Relaxed point defects in CrTi2Os3 (P-3m1)

Each is one defect in a periodic cell, named by the atoms that it adds and removes. Nearby atoms may have rearranged, and its site needn't be the most stable one. Unless it was free, the lattice is the bulk crystal's, which may come from another functional.

One interstitial H atom (Cr8HOs24Ti16, net moment 0.1 μB), relaxed in r2SCAN with the lattice free:
49
Lattice="-0.0034 7.4844 -5.2975 0.0004 -7.489 -5.304 -8.6628 0.0045 5.2983" pbc="T T T"
Ti -0.004 -2.507 -7.048
Ti -2.148 1.219 -7.049
Os -2.165 -1.273 -6.19
Os -4.317 2.475 -6.19
Cr -2.152 -3.765 -5.31
Cr -4.318 -0.019 -5.312
Cr -0.004 -0.035 -5.315
Cr -2.15 3.722 -5.306
Os -2.142 -6.262 -4.431
Os -4.316 -2.509 -4.424
Os -6.483 1.232 -4.431
Os -2.151 1.229 -4.426
Os -4.316 4.967 -4.423
Ti -4.248 -5.018 -3.554
Ti -6.484 -1.253 -3.565
Ti -2.151 -1.266 -3.562
Ti -4.313 2.475 -3.563
Ti -0.009 2.476 -3.557
Ti -2.155 6.218 -3.559
Os -2.143 -3.763 -2.655
Os -8.652 -0.018 -2.663
Os -4.315 -0.019 -2.66
Os -6.483 3.716 -2.666
Os -2.152 3.722 -2.654
Os -4.321 7.463 -2.659
Os -6.487 -3.705 -2.61
Ti -6.485 1.224 -1.772
Ti -2.149 1.225 -1.754
Ti -8.654 4.973 -1.757
Ti -4.315 4.967 -1.755
Ti -6.48 -6.269 -1.741
Ti -4.303 -2.506 -1.749
Os -8.647 -5.008 -0.893
Os -6.487 -1.271 -0.886
Os -2.14 -1.269 -0.889
Os -8.649 2.471 -0.891
Os -4.315 2.467 -0.894
Os -6.484 6.229 -0.892
Cr -6.498 3.775 -0.081
Cr -6.483 -3.76 -0.003
Cr -4.303 -0.031 -0.015
Cr -8.647 7.47 -0.012
Os -6.49 1.159 0.834
Os -8.652 -2.515 0.873
Os -8.648 4.979 0.879
H -6.128 2.755 1.362
Ti -8.648 -5.008 1.733
Ti -6.481 -1.286 1.741
Os -8.645 -0.018 2.637
